Relaxed structures from a DFT study of gaseous VI; name: vanadium monoiodide

They can include metastable forms and fragments. An ion may have rearranged or come apart. Learned potentials proposed many of the starting structures.

The neutral form of VI (1 I and 1 V atoms, quintet), relaxed in ωB97X-D3(BJ):
2
pbc="F F F"
V -0.268 -0.447 -1.168
I 0.268 0.447 1.168

The cation of VI (1 I and 1 V atoms, charge +1, quartet), relaxed in ωB97X-D3(BJ):
2
pbc="F F F"
V -0.239 -0.434 -1.111
I 0.239 0.434 1.111

The anion of VI (1 I and 1 V atoms, charge -1, quartet), relaxed in ωB97X-D3(BJ):
2
pbc="F F F"
V -0.263 -0.479 -1.227
I 0.263 0.479 1.227
